Relaxed structures: P-4m2 InGaP2(100) [zincblende (110)] on Pnma CaZrO3(001)

2 cells of InGaP2(100) on 1 of CaZrO3(001), with [001] along [100]; the film is strained by +1.0% and +0.4% in the plane and −0.4% along its normal. The learned potential PET-MAD placed the film on the substrate, for up to three pairs of terminations. DFT then relaxed up to 6 Å on each side of the interface, with the rest of the substrate held and the rest of the film rigid, and the same atoms of each slab alone.

The interface (14 Ca, 12 Ga, 12 In, 42 O, 24 P and 14 Zr atoms), relaxed in r2SCAN+rVV10:
118
Lattice="5.7655 0 0 0 7.9986 0 0 0 56" pbc="T T F"
O 2.029 0.068 7.014
O 2.03 3.935 7.016
O 5.543 6.001 7.205
Ca 3.173 6.002 7.523
Ca 3.115 2.001 7.736
O 5.495 2.001 7.803
Zr 0.277 4.067 7.842
Zr 0.278 7.933 7.841
O 4.092 4.366 8.944
O 4.093 7.634 8.945
O 1.03 4.343 9.647
O 1.03 7.654 9.646
O 2.599 2 9.969
Zr 2.924 0.001 10.576
Zr 2.924 3.998 10.576
Ca 5.446 5.999 10.559
Ca 0.325 2 10.734
O 3.122 5.999 11.189
O 4.588 0.486 11.731
O 4.587 3.514 11.732
O 1.732 0.454 12.296
O 1.732 3.545 12.296
O 0.239 5.999 12.795
Ca 3.185 2 13.317
Zr 0 0 13.392
Zr 0 3.999 13.392
Ca 2.581 5.999 13.467
O 5.527 2 13.989
O 4.034 4.454 14.488
O 4.034 7.544 14.488
O 1.151 4.454 15.082
O 1.151 7.544 15.082
O 2.644 2 15.581
Ca 5.464 5.999 16.103
Zr 2.883 0 16.178
Zr 2.883 3.999 16.178
Ca 0.302 2 16.253
O 3.122 5.999 16.775
O 4.615 0.454 17.274
O 4.615 3.545 17.274
O 1.732 0.454 17.868
O 1.732 3.545 17.868
O 0.239 5.999 18.367
Ca 3.185 2 18.889
Zr 0 0 18.964
Zr 0 3.999 18.964
Ca 2.581 5.999 19.039
O 5.527 2 19.561
O 4.034 4.454 20.06
O 4.034 7.544 20.06
O 1.17 4.434 20.643
O 1.168 7.564 20.644
O 2.647 1.997 21.281
Zr 2.895 4.019 21.75
Ca 5.455 5.999 21.675
Zr 2.896 7.973 21.751
Ca 0.213 1.996 21.86
O 3.073 5.996 22.239
O 4.748 0.2 22.733
O 4.751 3.799 22.729
O 1.937 0.216 23.618
O 1.938 3.768 23.618
O 5.62 5.997 23.985
O 5.578 1.997 24.331
Zr 0.077 0 24.51
Ca 3.265 1.989 24.513
Zr 0.075 4.001 24.503
Ca 3.217 5.988 24.493
O 4.138 4.062 25.64
O 4.14 7.896 25.644
P 1.705 1.942 26.901
P 1.619 5.947 26.855
Ga 3.025 3.975 27.175
Ga 3.029 7.935 27.181
In 0.2 1.94 28.938
In 0.195 5.938 28.957
P 4.415 3.944 29.066
P 4.417 7.933 29.072
P 1.741 1.938 30.968
Ga 3.062 3.933 31.016
P 1.752 5.935 30.968
Ga 3.061 7.939 31.017
In 0.188 1.936 32.98
P 4.397 3.938 32.979
In 0.188 5.936 32.98
P 4.397 7.937 32.979
P 1.76 1.927 34.965
Ga 3.073 3.928 34.964
P 1.76 5.926 34.965
Ga 3.073 7.927 34.964
P 4.397 3.938 36.948
P 4.397 7.937 36.948
In 0.188 1.936 36.95
In 0.188 5.936 36.95
P 1.76 1.927 38.935
Ga 3.073 3.928 38.933
P 1.76 5.926 38.935
Ga 3.073 7.927 38.933
In 0.188 1.936 40.92
P 4.397 3.938 40.918
In 0.188 5.936 40.92
P 4.397 7.937 40.918
P 1.76 1.927 42.904
Ga 3.073 3.928 42.903
P 1.76 5.926 42.904
Ga 3.073 7.927 42.903
In 0.177 1.931 44.865
P 4.37 3.931 44.895
In 0.177 5.93 44.865
P 4.37 7.93 44.895
P 1.744 1.929 46.895
Ga 3.062 3.929 46.917
P 1.744 5.929 46.895
Ga 3.062 7.929 46.917
In 5.553 1.93 48.449
In 5.553 5.929 48.449
P 4.2 3.929 49.011
P 4.2 7.928 49.011

The strained slab of P-4m2 InGaP2(100) [zincblende (110)] alone (12 Ga, 12 In and 24 P atoms), relaxed in r2SCAN+rVV10:
48
Lattice="5.7655 0 0 0 7.9986 0 0 0 35.84" pbc="T T F"
P 1.661 1.929 6.79
P 1.659 5.928 6.789
Ga 2.694 3.929 7.498
Ga 2.694 7.927 7.499
In 0.205 1.929 8.907
In 0.204 5.929 8.906
P 4.417 3.929 9.082
P 4.417 7.929 9.082
P 1.729 1.929 10.983
P 1.728 5.929 10.982
Ga 3.053 3.929 11.051
Ga 3.053 7.928 11.051
In 0.187 1.929 13.005
P 4.396 3.931 13.003
In 0.187 5.928 13.005
P 4.396 7.93 13.003
P 1.759 1.919 14.989
Ga 3.072 3.92 14.988
P 1.759 5.919 14.989
Ga 3.072 7.92 14.988
In 0.187 1.929 16.974
P 4.396 3.931 16.973
In 0.187 5.928 16.974
P 4.396 7.93 16.973
P 1.759 1.919 18.959
Ga 3.072 3.92 18.958
P 1.759 5.919 18.959
Ga 3.072 7.92 18.958
In 0.187 1.929 20.944
P 4.396 3.931 20.943
In 0.187 5.928 20.944
P 4.396 7.93 20.943
P 1.759 1.919 22.929
Ga 3.072 3.92 22.928
P 1.759 5.919 22.929
Ga 3.072 7.92 22.928
In 0.176 1.924 24.889
P 4.37 3.923 24.919
In 0.176 5.923 24.889
P 4.37 7.923 24.919
P 1.744 1.922 26.919
Ga 3.062 3.922 26.942
P 1.744 5.921 26.919
Ga 3.062 7.921 26.942
In 5.552 1.922 28.474
In 5.552 5.921 28.474
P 4.199 3.921 29.036
P 4.199 7.92 29.036

The interface (14 Ca, 12 Ga, 12 In, 42 O, 24 P and 14 Zr atoms), relaxed in r2SCAN+rVV10:
118
Lattice="5.7655 0 0 0 7.9986 0 0 0 56" pbc="T T F"
O 2.029 0.068 6.853
O 2.03 3.935 6.855
O 5.543 6.001 7.044
Ca 3.173 6.002 7.362
Ca 3.115 2.001 7.575
O 5.495 2.001 7.642
Zr 0.277 4.067 7.681
Zr 0.278 7.933 7.681
O 4.092 4.366 8.783
O 4.093 7.634 8.784
O 1.03 4.343 9.486
O 1.03 7.654 9.485
O 2.599 2 9.808
Zr 2.924 0.001 10.415
Zr 2.924 3.998 10.415
Ca 5.446 5.999 10.398
Ca 0.325 2 10.573
O 3.122 5.999 11.028
O 4.588 0.486 11.57
O 4.587 3.514 11.57
O 1.732 0.454 12.135
O 1.732 3.545 12.135
O 0.239 5.999 12.634
Zr 0 0 13.231
Ca 3.185 2 13.156
Zr 0 3.999 13.231
Ca 2.581 5.999 13.306
O 5.527 2 13.828
O 4.034 4.454 14.328
O 4.034 7.544 14.328
O 1.151 4.454 14.921
O 1.151 7.544 14.921
O 2.644 2 15.42
Ca 5.464 5.999 15.942
Zr 2.883 0 16.017
Zr 2.883 3.999 16.017
Ca 0.302 2 16.092
O 3.122 5.999 16.614
O 4.615 0.454 17.113
O 4.615 3.545 17.113
O 1.732 0.454 17.707
O 1.732 3.545 17.707
O 0.239 5.999 18.206
Ca 3.185 2 18.728
Zr 0 0 18.803
Zr 0 3.999 18.803
Ca 2.581 5.999 18.878
O 5.527 2 19.4
O 4.034 4.454 19.899
O 4.034 7.544 19.899
O 1.184 4.449 20.477
O 1.182 7.551 20.479
O 2.673 1.999 21.064
Ca 5.462 5.999 21.51
Zr 2.878 4.015 21.591
Zr 2.879 7.982 21.592
Ca 0.278 1.995 21.698
O 3.094 5.998 22.143
O 4.784 0.188 22.513
O 4.785 3.809 22.511
O 1.865 0.361 23.397
O 1.867 3.639 23.399
O 0.317 5.998 23.8
O 5.463 1.999 24.334
Zr 5.711 4.006 24.276
Zr 5.71 7.99 24.279
Ca 2.743 5.997 24.371
Ca 3.113 1.999 24.51
O 4.016 4.231 25.335
O 4.014 7.767 25.335
P 1.638 2.003 27.013
P 1.476 6.002 27.017
In 3.108 4.071 27.273
In 3.108 7.932 27.274
Ga 0.408 2.003 29.031
P 4.846 0.004 29.076
P 4.846 4.002 29.076
Ga 0.372 6.002 29.09
In 3.26 0.015 31.062
P 1.69 2.004 31.053
In 3.26 3.993 31.062
P 1.712 6.003 31.064
P 4.832 0.003 33.044
Ga 0.379 2.004 33.043
P 4.832 4.002 33.044
Ga 0.379 6.003 33.043
In 3.26 0.012 35.03
P 1.704 2.014 35.028
In 3.26 4.011 35.03
P 1.704 6.013 35.028
P 4.832 0.003 37.014
Ga 0.379 2.004 37.013
P 4.832 4.002 37.014
Ga 0.379 6.003 37.013
In 3.26 0.012 39
P 1.704 2.014 38.998
In 3.26 4.011 39
P 1.704 6.013 38.998
P 4.832 0.003 40.984
Ga 0.379 2.004 40.983
P 4.832 4.002 40.984
Ga 0.379 6.003 40.983
In 3.26 0.012 42.969
P 1.704 2.014 42.968
In 3.26 4.011 42.969
P 1.704 6.013 42.968
Ga 0.359 2.014 44.917
Ga 0.359 6.014 44.917
P 4.802 0.014 44.983
P 4.802 4.014 44.983
P 1.72 2.014 46.884
P 1.72 6.013 46.884
In 3.271 0.014 47.053
In 3.271 4.013 47.053
Ga 0.015 2.012 48.48
Ga 0.015 6.011 48.48
P 4.73 0.011 49.168
P 4.73 4.011 49.168

The strained slab of P-4m2 InGaP2(100) [zincblende (110)] alone (12 Ga, 12 In and 24 P atoms), relaxed in r2SCAN+rVV10:
48
Lattice="5.7655 0 0 0 7.9986 0 0 0 35.84" pbc="T T F"
P 1.509 2.006 6.806
P 1.509 6.005 6.806
In 2.867 0.006 7.363
In 2.867 4.006 7.363
P 4.826 0.007 8.918
Ga 0.385 2.006 8.891
P 4.826 4.006 8.918
Ga 0.384 6.006 8.891
In 3.251 0.007 10.94
P 1.682 2.007 10.922
In 3.251 4.007 10.94
P 1.682 6.006 10.922
P 4.83 0.004 12.913
Ga 0.377 2.005 12.911
P 4.83 4.003 12.913
Ga 0.377 6.004 12.911
In 3.258 0.014 14.898
P 1.702 2.015 14.896
In 3.258 4.013 14.898
P 1.702 6.015 14.896
P 4.83 0.004 16.883
Ga 0.377 2.005 16.881
P 4.83 4.003 16.883
Ga 0.377 6.004 16.881
In 3.258 0.014 18.868
P 1.702 2.015 18.866
In 3.258 4.013 18.868
P 1.702 6.015 18.866
P 4.83 0.004 20.852
Ga 0.377 2.005 20.851
P 4.83 4.003 20.852
Ga 0.377 6.004 20.851
In 3.258 0.014 22.838
P 1.702 2.015 22.836
In 3.258 4.013 22.838
P 1.702 6.015 22.836
Ga 0.357 2.016 24.785
Ga 0.357 6.015 24.785
P 4.8 0.016 24.851
P 4.8 4.015 24.851
P 1.718 2.015 26.753
P 1.718 6.014 26.753
In 3.269 0.015 26.922
In 3.269 4.015 26.922
Ga 0.013 2.014 28.349
Ga 0.013 6.013 28.349
P 4.728 0.013 29.037
P 4.728 4.012 29.037
